Relaxed structures from a DFT study of an adatom of F on free-standing monolayer 1T-PtSe2

They can include metastable forms and reference structures, such as a clean host or a free molecule. Learned potentials proposed many of the starting structures, and made any amorphous part.

A slab (FPt25Se50, charge +2, net moment 1 μB), relaxed in r2SCAN+rVV10:
76
Lattice="18.4222 0 0 -9.2111 15.9541 0 0 0 19" pbc="T T F"
Se 1.84 1.063 7.414
Se 5.523 1.057 7.39
Se 9.208 1.06 7.4
Se 12.889 1.068 7.429
Se 16.576 1.087 7.431
Se -0.016 4.263 7.423
Se 3.674 4.258 7.39
Se 7.362 4.253 7.379
Se 11.049 4.256 7.397
Se 14.738 4.261 7.427
Se 5.519 7.45 7.393
Se 9.21 7.445 7.391
Se 12.9 7.447 7.412
Se -1.847 7.451 7.427
Se 1.828 7.456 7.416
Se -3.679 10.631 7.423
Se -0.002 10.639 7.43
Se 3.676 10.647 7.431
Se 7.369 10.636 7.421
Se 11.064 10.637 7.419
Se -5.525 13.812 7.419
Se -1.839 13.816 7.415
Se 1.844 13.823 7.433
Se 5.51 13.818 7.437
Se 9.229 13.813 7.429
Pt 3.698 -0.001 8.729
Pt 7.368 0 8.73
Pt 11.037 0.009 8.747
Pt 1.85 3.2 8.731
Pt 5.527 3.191 8.713
Pt 9.202 3.195 8.72
Pt 12.881 3.206 8.743
Pt 3.684 6.382 8.728
Pt 7.369 6.376 8.714
Pt 11.053 6.383 8.728
Pt -5.517 9.568 8.747
Pt 5.526 9.558 8.738
Pt 9.22 9.555 8.732
Pt -3.675 12.759 8.748
Pt 0.045 0.024 8.769
Pt 14.692 0.031 8.777
Pt -1.846 3.206 8.769
Pt -3.684 6.387 8.753
Pt 0 6.388 8.754
Pt -1.836 9.574 8.758
Pt 1.843 9.574 8.76
Pt 7.374 12.708 8.776
Pt -7.353 12.752 8.763
Pt 0.002 12.765 8.759
Pt 3.677 12.762 8.778
Se 7.372 14.89 9.86
Se 7.368 2.134 10.05
Se 5.537 5.312 10.047
Se 9.21 5.318 10.05
Se 3.7 2.132 10.056
Se 11.036 2.143 10.068
Se 0.024 2.15 10.089
Se 14.715 2.156 10.095
Se -1.839 5.326 10.09
Se 1.858 5.313 10.065
Se 12.889 5.322 10.068
Se -3.678 8.509 10.085
Se 0.011 8.508 10.09
Se 3.7 8.498 10.069
Se 7.378 8.489 10.06
Se 11.056 8.502 10.062
Se -5.512 11.694 10.083
Se -1.834 11.704 10.087
Se 1.844 11.699 10.097
Se 5.523 11.666 10.098
Se 9.231 11.663 10.09
Se -7.334 14.894 10.086
Se -3.679 14.898 10.062
Se -0.003 14.904 10.073
Se 3.655 14.903 10.1
F 7.38 14.902 11.621

A slab (FPt25Se50, charge +1), relaxed in r2SCAN+rVV10:
76
Lattice="18.4222 0 0 -9.2111 15.9541 0 0 0 19" pbc="T T F"
Se 1.844 1.065 7.418
Se 5.526 1.059 7.394
Se 9.212 1.059 7.393
Se 12.894 1.066 7.416
Se 16.583 1.086 7.425
Se -0.008 4.262 7.424
Se 3.681 4.257 7.392
Se 7.37 4.255 7.377
Se 11.059 4.257 7.393
Se 14.747 4.261 7.424
Se 5.524 7.449 7.391
Se 9.216 7.45 7.392
Se -1.842 7.451 7.434
Se 1.833 7.452 7.417
Se 12.906 7.452 7.418
Se -3.68 10.635 7.435
Se -0.004 10.635 7.434
Se 3.675 10.642 7.425
Se 7.37 10.636 7.418
Se 11.063 10.643 7.427
Se -5.527 13.817 7.427
Se -1.842 13.816 7.419
Se 1.842 13.817 7.425
Se 5.511 13.815 7.427
Se 9.229 13.817 7.43
Pt 3.698 0.005 8.734
Pt 7.369 0.001 8.726
Pt 11.04 0.004 8.733
Pt 1.853 3.202 8.731
Pt 5.531 3.194 8.71
Pt 9.208 3.194 8.71
Pt 12.886 3.202 8.732
Pt 3.685 6.382 8.724
Pt 7.369 6.378 8.709
Pt 11.054 6.382 8.725
Pt 5.523 9.559 8.731
Pt 9.215 9.559 8.733
Pt 0.045 0.028 8.769
Pt 14.695 0.027 8.764
Pt -1.841 3.204 8.764
Pt -3.684 6.386 8.753
Pt 0.001 6.386 8.753
Pt -5.524 9.571 8.754
Pt -1.842 9.573 8.762
Pt 1.84 9.571 8.753
Pt 7.369 12.71 8.771
Pt -7.358 12.758 8.768
Pt -3.681 12.763 8.754
Pt -0.003 12.763 8.753
Pt 3.675 12.758 8.765
Se 7.369 14.892 9.853
Se 7.369 2.135 10.038
Se 5.534 5.315 10.037
Se 9.205 5.315 10.037
Se 3.701 2.138 10.053
Se 11.038 2.138 10.052
Se 0.024 2.153 10.086
Se 14.716 2.151 10.084
Se -1.842 5.324 10.084
Se 1.855 5.317 10.058
Se 12.884 5.316 10.059
Se -3.688 8.507 10.083
Se 0.005 8.507 10.083
Se 3.694 8.5 10.058
Se 7.369 8.49 10.052
Se 11.045 8.5 10.059
Se -5.522 11.698 10.086
Se -1.842 11.705 10.083
Se 1.839 11.698 10.085
Se 5.516 11.667 10.087
Se 9.221 11.668 10.09
Se -7.337 14.9 10.089
Se -3.68 14.903 10.06
Se -0.003 14.903 10.06
Se 3.655 14.9 10.085
F 7.36 14.905 11.623

A slab (FPt25Se50, net moment 1 μB), relaxed in r2SCAN+rVV10:
76
Lattice="18.4222 0 0 -9.2111 15.9541 0 0 0 19" pbc="T T F"
Se 5.522 7.428 7.439
Se 9.218 7.428 7.439
Se 7.37 10.527 7.388
Se 1.821 1.05 7.509
Se 5.519 1.054 7.483
Se 9.221 1.054 7.483
Se 12.919 1.05 7.51
Se 16.581 1.081 7.542
Se 7.37 4.237 7.455
Se -0.009 4.257 7.491
Se 3.692 4.253 7.457
Se 11.049 4.253 7.457
Se 14.749 4.257 7.492
Se 1.84 7.449 7.467
Se 12.9 7.449 7.467
Se -1.841 7.453 7.48
Se -3.682 10.644 7.479
Se 0 10.645 7.479
Se 3.686 10.652 7.467
Se 11.054 10.651 7.466
Se -5.534 13.831 7.495
Se -1.841 13.827 7.486
Se 1.852 13.832 7.496
Se 5.552 13.849 7.531
Se 9.188 13.849 7.53
Pt 3.68 0 8.821
Pt 7.37 -0.001 8.807
Pt 11.06 0 8.822
Pt -1.841 3.21 8.845
Pt 1.846 3.198 8.797
Pt 5.528 3.188 8.792
Pt 9.213 3.188 8.792
Pt 12.895 3.198 8.798
Pt -3.684 6.391 8.804
Pt 0.002 6.391 8.804
Pt 3.686 6.382 8.784
Pt 7.37 6.372 8.766
Pt 11.055 6.382 8.784
Pt -5.529 9.578 8.793
Pt -1.841 9.58 8.804
Pt 1.847 9.578 8.793
Pt 5.533 9.558 8.763
Pt 9.207 9.558 8.762
Pt 7.37 12.717 8.779
Pt -3.685 12.767 8.81
Pt 0.003 12.767 8.811
Pt 3.694 12.766 8.818
Pt 11.046 12.766 8.817
Pt -0.009 0.02 8.878
Pt 14.749 0.021 8.879
Se 3.687 2.139 10.128
Se 7.37 2.131 10.123
Se 11.053 2.139 10.129
Se -1.841 5.348 10.144
Se 1.851 5.325 10.117
Se 5.532 5.32 10.103
Se 9.208 5.321 10.103
Se 12.889 5.326 10.118
Se -3.69 8.519 10.123
Se 0.008 8.519 10.123
Se 3.696 8.513 10.105
Se 7.37 8.494 10.091
Se 11.044 8.513 10.105
Se -5.529 11.697 10.129
Se -1.841 11.703 10.132
Se 1.847 11.697 10.129
Se 5.546 11.676 10.108
Se 9.194 11.676 10.108
Se -3.683 14.894 10.136
Se 0 14.894 10.136
Se 0.029 2.171 10.163
Se 14.712 2.172 10.164
Se -7.363 14.884 10.166
Se 3.68 14.884 10.167
Se 7.37 15.014 10.26
F 16.583 0.357 11.612

A slab (FPt25Se50, net moment 1 μB), relaxed in r2SCAN+rVV10:
76
Lattice="18.4222 0 0 -9.2111 15.9541 0 0 0 19" pbc="T T F"
Se 3.773 4.306 7.394
Se 7.381 4.256 7.442
Se 5.532 7.454 7.443
Se 1.809 1.075 7.531
Se 5.509 1.055 7.468
Se 9.204 1.057 7.466
Se 12.894 1.052 7.488
Se 16.561 1.055 7.539
Se -0.009 4.22 7.536
Se 14.757 4.239 7.51
Se 11.046 4.258 7.456
Se -1.845 7.432 7.497
Se 1.824 7.433 7.472
Se 12.904 7.439 7.481
Se 9.22 7.45 7.454
Se -3.688 10.633 7.482
Se -0.011 10.629 7.479
Se 3.674 10.633 7.467
Se 7.367 10.628 7.455
Se 11.053 10.645 7.479
Se -5.538 13.831 7.492
Se -1.853 13.82 7.477
Se 1.831 13.821 7.477
Se 5.514 13.832 7.487
Se 9.208 13.851 7.504
Pt 3.674 0.003 8.817
Pt 1.879 3.211 8.788
Pt 5.532 3.2 8.766
Pt 9.206 3.188 8.783
Pt 12.883 3.187 8.795
Pt -0.003 6.37 8.823
Pt 3.694 6.381 8.769
Pt 7.372 6.384 8.768
Pt 11.051 6.38 8.79
Pt 14.736 6.374 8.821
Pt -1.848 9.567 8.809
Pt 1.834 9.564 8.795
Pt 5.521 9.57 8.784
Pt 9.209 9.571 8.789
Pt 12.892 9.57 8.803
Pt -3.692 12.761 8.807
Pt -0.01 12.757 8.801
Pt 3.672 12.756 8.801
Pt 7.359 12.755 8.792
Pt 11.046 12.766 8.816
Pt 1.829 15.948 8.801
Pt 5.506 15.942 8.841
Pt -1.853 15.952 8.792
Pt 16.563 3.169 8.88
Pt 9.185 15.95 8.875
Se 3.693 2.15 10.113
Se 7.357 2.131 10.106
Se 11.039 2.127 10.115
Se 1.866 5.312 10.116
Se 5.536 5.323 10.096
Se 9.203 5.318 10.103
Se 12.879 5.311 10.127
Se -3.693 8.507 10.134
Se -0.001 8.507 10.132
Se 3.682 8.497 10.109
Se 7.365 8.503 10.103
Se 11.046 8.505 10.12
Se -5.534 11.695 10.131
Se -1.85 11.696 10.129
Se 1.833 11.688 10.122
Se 5.52 11.689 10.114
Se 9.197 11.691 10.123
Se -3.687 14.891 10.128
Se -0.015 14.889 10.121
Se 3.655 14.874 10.14
Se 14.68 2.125 10.161
Se -1.846 5.323 10.169
Se 7.341 14.842 10.157
Se -7.365 14.886 10.163
Se -0.113 2.06 10.259
F 17.182 1.401 11.606

A slab (FPt25Se50, net moment 1 μB), relaxed in r2SCAN+rVV10:
76
Lattice="18.4222 0 0 -9.2111 15.9541 0 0 0 19" pbc="T T F"
Se 5.522 7.407 7.442
Se 9.216 7.407 7.442
Se 7.369 10.506 7.39
Se 1.82 1.03 7.508
Se 5.519 1.034 7.483
Se 9.22 1.034 7.483
Se 12.919 1.03 7.508
Se 16.58 1.059 7.54
Se -0.009 4.237 7.489
Se 3.692 4.233 7.457
Se 7.369 4.218 7.456
Se 11.047 4.233 7.457
Se 14.748 4.237 7.489
Se -1.842 7.432 7.478
Se 1.84 7.429 7.467
Se 12.898 7.429 7.467
Se -3.684 10.624 7.478
Se 0 10.624 7.478
Se 3.686 10.631 7.468
Se 11.053 10.631 7.468
Se -5.535 13.811 7.494
Se -1.842 13.807 7.484
Se 1.851 13.811 7.494
Se 5.552 13.828 7.531
Se 9.187 13.828 7.531
Pt -1.842 3.189 8.843
Pt 1.845 3.178 8.796
Pt 5.527 3.168 8.792
Pt 9.212 3.168 8.792
Pt 12.894 3.178 8.796
Pt 0.001 6.371 8.802
Pt 3.685 6.361 8.785
Pt 7.369 6.352 8.769
Pt 11.054 6.361 8.785
Pt 14.737 6.371 8.802
Pt 5.532 9.538 8.765
Pt 9.206 9.538 8.765
Pt -1.842 9.559 8.802
Pt 1.846 9.558 8.793
Pt 12.892 9.558 8.793
Pt -3.686 12.746 8.809
Pt 0.003 12.746 8.809
Pt 3.693 12.746 8.818
Pt 7.369 12.696 8.782
Pt 11.046 12.746 8.818
Pt -5.532 15.933 8.82
Pt -1.842 15.933 8.806
Pt 1.849 15.933 8.82
Pt 14.749 0 8.878
Pt 18.412 0 8.878
Se 3.685 2.118 10.127
Se 7.369 2.11 10.123
Se 11.053 2.118 10.128
Se -1.842 5.327 10.142
Se 1.849 5.304 10.117
Se 5.531 5.299 10.105
Se 9.208 5.299 10.105
Se 12.889 5.304 10.117
Se -3.69 8.498 10.122
Se 0.007 8.498 10.122
Se 3.695 8.493 10.107
Se 7.369 8.474 10.094
Se 11.044 8.493 10.107
Se -5.529 11.676 10.129
Se -1.842 11.683 10.131
Se 1.846 11.676 10.129
Se 5.545 11.656 10.11
Se 9.194 11.656 10.11
Se -3.683 14.873 10.134
Se 0 14.873 10.134
Se 0.028 2.151 10.161
Se 14.711 2.151 10.161
Se -7.363 14.864 10.166
Se 3.68 14.864 10.166
Se 7.369 14.994 10.26
F 16.581 0.342 11.61

A slab (FPt25Se50, charge +1), relaxed in HSE06:
76
Lattice="18.4601 0 0 -9.23 15.9869 0 0 0 19" pbc="T T F"
Se 1.846 1.066 7.444
Se 5.539 1.06 7.416
Se 9.231 1.06 7.416
Se 12.923 1.065 7.444
Se 3.688 4.266 7.415
Se 7.384 4.263 7.399
Se 11.081 4.266 7.416
Se 1.835 7.467 7.443
Se 5.534 7.464 7.415
Se 9.235 7.463 7.415
Se 12.933 7.467 7.444
Se 3.682 10.663 7.45
Se 7.384 10.659 7.444
Se -1.846 13.843 7.444
Se 16.615 1.085 7.453
Se -0.009 4.27 7.45
Se 14.778 4.269 7.45
Se -1.846 7.466 7.461
Se -3.688 10.656 7.461
Se -0.004 10.656 7.461
Se 11.086 10.664 7.451
Se -5.537 13.844 7.451
Se 1.846 13.844 7.451
Se 5.524 13.846 7.454
Se 9.246 13.846 7.455
Pt 3.707 0.004 8.735
Pt 7.384 0 8.727
Pt 11.062 0.004 8.734
Pt 1.857 3.209 8.734
Pt 5.542 3.2 8.71
Pt 9.226 3.2 8.71
Pt 12.911 3.208 8.734
Pt 3.693 6.395 8.726
Pt 7.384 6.39 8.71
Pt 11.076 6.395 8.726
Pt 5.534 9.577 8.733
Pt 9.234 9.577 8.734
Pt 0.047 0.028 8.771
Pt 14.723 0.027 8.77
Pt -1.846 3.21 8.768
Pt -3.692 6.398 8.757
Pt 0 6.399 8.757
Pt -5.535 9.59 8.757
Pt -1.846 9.592 8.767
Pt 1.843 9.59 8.757
Pt 7.385 12.735 8.772
Pt -7.373 12.784 8.769
Pt -3.689 12.788 8.758
Pt -0.003 12.788 8.757
Pt 3.682 12.784 8.768
Se 7.386 14.923 9.848
Se 3.71 2.142 10.032
Se 7.384 2.139 10.017
Se 11.059 2.142 10.032
Se 1.86 5.327 10.04
Se 5.545 5.325 10.016
Se 9.223 5.325 10.016
Se 12.909 5.327 10.04
Se 3.701 8.516 10.039
Se 7.384 8.506 10.031
Se 11.067 8.516 10.04
Se -3.687 14.934 10.041
Se -0.004 14.934 10.04
Se 0.025 2.157 10.066
Se 14.743 2.156 10.065
Se -1.846 5.334 10.066
Se -3.696 8.524 10.065
Se 0.005 8.524 10.065
Se -5.534 11.722 10.067
Se -1.846 11.729 10.066
Se 1.843 11.722 10.066
Se 5.53 11.689 10.066
Se 9.239 11.689 10.066
Se -7.35 14.931 10.066
Se 3.66 14.931 10.065
F 7.389 14.932 11.601

A slab (FPt25Se50, net moment 1 μB), relaxed in HSE06:
76
Lattice="18.4601 0 0 -9.23 15.9869 0 0 0 19" pbc="T T F"
Se 5.533 7.437 7.434
Se 9.236 7.437 7.433
Se 7.384 10.53 7.376
Se 1.818 1.051 7.518
Se 5.528 1.054 7.484
Se 9.241 1.054 7.484
Se 12.951 1.051 7.518
Se 7.384 4.241 7.451
Se -0.01 4.27 7.493
Se 3.696 4.259 7.457
Se 11.073 4.259 7.457
Se 14.779 4.27 7.494
Se -1.846 7.472 7.478
Se 1.844 7.467 7.465
Se 12.925 7.467 7.464
Se -3.692 10.67 7.478
Se 0.001 10.67 7.478
Se 3.694 10.677 7.467
Se 11.075 10.677 7.467
Se -5.549 13.862 7.499
Se -1.846 13.856 7.486
Se 1.858 13.862 7.499
Se 5.568 13.891 7.55
Se 9.201 13.89 7.55
Se 16.614 1.091 7.556
Pt 7.384 6.381 8.739
Pt 5.542 9.569 8.736
Pt 9.227 9.569 8.736
Pt 3.685 0.001 8.804
Pt 7.384 -0.001 8.785
Pt 11.083 0.001 8.804
Pt -1.846 3.228 8.829
Pt 1.849 3.209 8.779
Pt 5.538 3.194 8.769
Pt 9.231 3.194 8.769
Pt 12.92 3.209 8.779
Pt -3.693 6.41 8.781
Pt 0.002 6.41 8.781
Pt 3.692 6.394 8.759
Pt 11.077 6.394 8.759
Pt -5.542 9.6 8.769
Pt -1.846 9.603 8.779
Pt 1.851 9.6 8.769
Pt 7.385 12.732 8.757
Pt -3.695 12.794 8.789
Pt 0.004 12.794 8.789
Pt 3.704 12.794 8.801
Pt 11.065 12.794 8.801
Pt -0.009 0.035 8.877
Pt 14.778 0.035 8.877
Se 7.384 8.505 10.041
Se 3.694 2.146 10.087
Se 7.384 2.136 10.078
Se 11.075 2.146 10.087
Se 0.027 2.192 10.131
Se 14.742 2.192 10.131
Se 1.853 5.341 10.074
Se 5.542 5.33 10.056
Se 9.227 5.33 10.056
Se 12.916 5.341 10.074
Se -1.846 5.37 10.103
Se -3.698 8.54 10.077
Se 0.007 8.54 10.077
Se 3.701 8.528 10.059
Se 11.068 8.528 10.059
Se -5.541 11.72 10.085
Se -1.846 11.729 10.087
Se 1.85 11.721 10.085
Se 5.558 11.688 10.06
Se 9.211 11.688 10.06
Se -7.376 14.917 10.131
Se -3.691 14.926 10.093
Se -0.001 14.926 10.093
Se 3.685 14.917 10.132
Se 7.384 15.078 10.255
F 16.615 0.303 11.624

A slab (FPt25Se50, charge -1), relaxed in r2SCAN+rVV10:
76
Lattice="18.4222 0 0 -9.2111 15.9541 0 0 0 19" pbc="T T F"
Se 3.737 4.285 7.515
Se 11.007 4.283 7.518
Se -1.841 7.444 7.549
Se -3.685 10.636 7.546
Se 0.002 10.636 7.545
Se 7.37 10.583 7.52
Se -5.527 13.828 7.549
Se -1.841 13.828 7.545
Se 1.845 13.828 7.548
Se 1.834 1.066 7.56
Se 5.527 1.069 7.553
Se 9.213 1.069 7.553
Se 12.906 1.066 7.561
Se 16.58 1.064 7.585
Se -0.003 4.246 7.561
Se 14.742 4.247 7.561
Se 7.371 4.255 7.56
Se 1.847 7.442 7.554
Se 5.528 7.447 7.561
Se 9.213 7.447 7.561
Se 12.893 7.443 7.555
Se 3.69 10.635 7.554
Se 11.05 10.635 7.555
Se 5.534 13.835 7.561
Se 9.206 13.834 7.561
Pt -0.001 0.002 8.895
Pt 3.682 0.002 8.875
Pt 7.37 0.001 8.873
Pt 11.058 0.001 8.875
Pt 14.741 0.002 8.897
Pt -1.842 3.189 8.896
Pt 1.838 3.188 8.857
Pt 5.528 3.192 8.879
Pt 9.212 3.192 8.88
Pt 12.901 3.189 8.859
Pt -3.682 6.378 8.876
Pt 0 6.378 8.875
Pt 3.686 6.382 8.88
Pt 7.37 6.382 8.882
Pt 11.054 6.382 8.88
Pt -5.526 9.573 8.875
Pt -1.841 9.572 8.871
Pt 1.844 9.573 8.874
Pt 5.528 9.573 8.881
Pt 9.212 9.573 8.881
Pt -7.37 12.767 8.876
Pt -3.684 12.764 8.87
Pt 0.002 12.764 8.87
Pt 3.688 12.767 8.875
Pt 7.37 12.77 8.86
Se -0.002 2.125 10.22
Se 3.673 2.133 10.19
Se 7.37 2.118 10.21
Se 11.066 2.131 10.191
Se 14.739 2.128 10.219
Se -1.841 5.322 10.206
Se 1.841 5.305 10.19
Se 5.525 5.317 10.202
Se 9.215 5.317 10.203
Se 12.899 5.306 10.192
Se -3.681 8.51 10.197
Se 0 8.51 10.196
Se 3.677 8.514 10.211
Se 7.37 8.513 10.203
Se 11.062 8.514 10.211
Se -5.524 11.701 10.197
Se -1.841 11.7 10.194
Se 1.841 11.701 10.196
Se 5.536 11.709 10.192
Se 9.203 11.709 10.192
Se -7.365 14.89 10.205
Se -3.683 14.889 10.196
Se 0.001 14.889 10.195
Se 3.682 14.889 10.205
Se 7.37 14.893 10.219
F 16.596 1.067 11.485

A slab (FPt25Se50, charge -1), relaxed in HSE06:
76
Lattice="18.4601 0 0 -9.23 15.9869 0 0 0 19" pbc="T T F"
Se 3.746 4.294 7.546
Se 1.838 1.068 7.582
Se 5.539 1.073 7.582
Se 9.23 1.073 7.584
Se 12.929 1.069 7.585
Se 16.613 1.066 7.601
Se -0.002 4.255 7.582
Se 7.386 4.264 7.595
Se 11.032 4.289 7.556
Se 14.768 4.257 7.584
Se -1.847 7.46 7.573
Se 1.852 7.458 7.581
Se 5.54 7.461 7.595
Se 9.23 7.46 7.596
Se 12.916 7.458 7.584
Se 7.385 10.602 7.551
Se -3.694 10.657 7.572
Se 0.001 10.657 7.571
Se 3.698 10.655 7.582
Se 11.071 10.654 7.583
Se -5.539 13.856 7.573
Se -1.846 13.857 7.572
Se 1.847 13.857 7.574
Se 5.544 13.861 7.584
Se 9.225 13.86 7.583
Pt -0.002 0.002 8.89
Pt 3.688 0.001 8.877
Pt 7.384 0.001 8.88
Pt 11.08 0.001 8.88
Pt 14.771 0.002 8.893
Pt -1.846 3.195 8.891
Pt 1.839 3.194 8.858
Pt 5.539 3.198 8.889
Pt 9.231 3.198 8.892
Pt 12.928 3.194 8.866
Pt -3.691 6.391 8.879
Pt -0.001 6.391 8.876
Pt 3.693 6.395 8.889
Pt 7.384 6.395 8.896
Pt 11.076 6.394 8.893
Pt -5.538 9.592 8.881
Pt -1.846 9.591 8.874
Pt 1.847 9.592 8.879
Pt 5.539 9.592 8.89
Pt 9.23 9.592 8.891
Pt -7.387 12.793 8.878
Pt -3.693 12.79 8.874
Pt 0.001 12.79 8.874
Pt 3.695 12.793 8.878
Pt 7.384 12.797 8.862
Se -0.009 2.127 10.195
Se 3.678 2.134 10.173
Se 7.384 2.12 10.199
Se 11.09 2.132 10.179
Se 14.774 2.129 10.196
Se -1.845 5.331 10.182
Se 1.841 5.316 10.172
Se 5.533 5.326 10.192
Se 9.234 5.327 10.195
Se 12.928 5.317 10.179
Se -3.689 8.527 10.179
Se -0.002 8.527 10.177
Se 3.682 8.532 10.198
Se 7.384 8.532 10.193
Se 11.086 8.532 10.2
Se -5.536 11.726 10.179
Se -1.846 11.724 10.176
Se 1.844 11.725 10.178
Se 5.546 11.735 10.176
Se 9.222 11.735 10.176
Se -7.383 14.921 10.182
Se -3.693 14.919 10.178
Se 0.001 14.918 10.179
Se 3.691 14.92 10.184
Se 7.385 14.929 10.195
F 16.636 1.072 11.454

A slab (FPt25Se50, charge -2, net moment 1 μB), relaxed in r2SCAN+rVV10:
76
Lattice="18.4222 0 0 -9.2111 15.9541 0 0 0 19" pbc="T T F"
Se 1.823 1.074 7.523
Se 5.527 1.067 7.527
Se 9.21 1.073 7.527
Se 12.913 1.07 7.526
Se -0.003 4.24 7.532
Se 14.741 4.237 7.526
Se 3.735 4.287 7.494
Se 7.371 4.252 7.543
Se 11.005 4.283 7.496
Se -1.843 7.438 7.514
Se 1.848 7.443 7.539
Se 5.526 7.446 7.545
Se 9.214 7.446 7.544
Se 12.887 7.442 7.529
Se -3.686 10.639 7.529
Se -0.001 10.637 7.523
Se 3.69 10.633 7.539
Se 7.367 10.579 7.497
Se 11.051 10.635 7.529
Se -5.529 13.83 7.511
Se -1.845 13.828 7.529
Se 1.848 13.833 7.512
Se 5.539 13.837 7.532
Se 9.192 13.839 7.524
Se 16.579 1.065 7.558
Pt 3.68 0.002 8.844
Pt 11.06 0.001 8.845
Pt 1.838 3.187 8.832
Pt 12.902 3.188 8.832
Pt -3.681 6.376 8.845
Pt -1.835 9.562 8.844
Pt -7.372 12.766 8.845
Pt -3.695 12.769 8.845
Pt 0.014 12.763 8.844
Pt 7.371 12.77 8.833
Pt 0 0 8.866
Pt 7.369 0.01 8.852
Pt 14.739 0.001 8.871
Pt -1.842 3.19 8.87
Pt 5.529 3.188 8.859
Pt 9.211 3.19 8.86
Pt -0.002 6.379 8.852
Pt 3.685 6.383 8.862
Pt 7.372 6.38 8.863
Pt 11.054 6.383 8.861
Pt 1.845 9.571 8.859
Pt 5.526 9.572 8.863
Pt 9.216 9.573 8.861
Pt 12.887 9.568 8.853
Pt 3.685 12.767 8.852
Se 0 2.125 10.192
Se 3.67 2.135 10.167
Se 7.373 2.131 10.201
Se 11.07 2.128 10.166
Se 14.738 2.128 10.192
Se -1.843 5.324 10.178
Se 1.845 5.298 10.172
Se 5.526 5.322 10.185
Se 9.215 5.316 10.19
Se 12.903 5.304 10.167
Se -3.678 8.507 10.166
Se -0.001 8.508 10.181
Se 3.697 8.502 10.207
Se 7.366 8.508 10.185
Se 11.052 8.504 10.203
Se -5.525 11.698 10.172
Se -1.839 11.698 10.158
Se 1.843 11.7 10.182
Se 5.545 11.707 10.173
Se 9.196 11.708 10.17
Se -7.363 14.887 10.17
Se -3.683 14.89 10.17
Se 0.005 14.887 10.165
Se 3.679 14.888 10.177
Se 7.371 14.891 10.191
F 16.59 1.068 11.506

A slab (FPt25Se50, charge +1), relaxed in HSE06:
76
Lattice="18.4601 0 0 -9.23 15.9869 0 0 0 19" pbc="T T F"
Se 1.844 1.087 7.443
Se 5.538 1.083 7.411
Se 9.231 1.082 7.411
Se 12.925 1.087 7.443
Se -0.009 4.293 7.447
Se 3.688 4.29 7.409
Se 7.384 4.287 7.392
Se 11.081 4.29 7.409
Se 14.778 4.293 7.447
Se 1.836 7.492 7.439
Se 5.534 7.49 7.411
Se 9.235 7.49 7.411
Se 12.933 7.492 7.439
Se 7.384 10.685 7.447
Se -1.846 13.865 7.441
Se 16.615 1.109 7.458
Se -1.846 7.49 7.456
Se -3.688 10.68 7.458
Se -0.003 10.68 7.458
Se 3.684 10.689 7.451
Se 11.085 10.689 7.451
Se -5.539 13.867 7.451
Se 1.848 13.867 7.451
Se 5.524 13.87 7.46
Se 9.244 13.87 7.46
Pt 3.707 0.028 8.733
Pt 7.385 0.024 8.722
Pt 11.062 0.028 8.732
Pt 1.858 3.233 8.73
Pt 5.543 3.224 8.703
Pt 9.226 3.224 8.703
Pt 12.911 3.233 8.729
Pt 3.693 6.419 8.72
Pt 7.384 6.414 8.704
Pt 11.076 6.419 8.72
Pt 5.535 9.601 8.734
Pt 9.234 9.601 8.734
Pt 0.047 0.053 8.776
Pt 14.722 0.053 8.776
Pt -1.846 3.236 8.768
Pt -3.692 6.423 8.753
Pt 0.001 6.423 8.753
Pt -5.535 9.614 8.755
Pt -1.846 9.616 8.763
Pt 1.844 9.614 8.755
Pt -7.373 12.808 8.772
Pt -3.689 12.812 8.755
Pt -0.003 12.812 8.755
Pt 3.682 12.808 8.772
Pt 7.384 12.76 8.777
Se 7.385 14.947 9.856
Se 3.711 2.167 10.027
Se 7.385 2.164 10.01
Se 11.058 2.167 10.027
Se 5.546 5.349 10.01
Se 9.223 5.349 10.009
Se 1.861 5.351 10.034
Se 12.908 5.351 10.034
Se 3.701 8.538 10.037
Se 7.384 8.528 10.03
Se 11.068 8.538 10.037
Se -3.686 14.958 10.037
Se -0.005 14.958 10.037
Se 0.027 2.184 10.067
Se 14.742 2.184 10.067
Se -1.846 5.361 10.063
Se -3.696 8.548 10.062
Se 0.005 8.548 10.062
Se -5.533 11.744 10.066
Se 1.841 11.744 10.066
Se 5.529 11.712 10.069
Se 9.239 11.712 10.069
Se -1.846 11.752 10.063
Se -7.349 14.955 10.069
Se 3.657 14.955 10.069
F 7.383 14.947 11.608
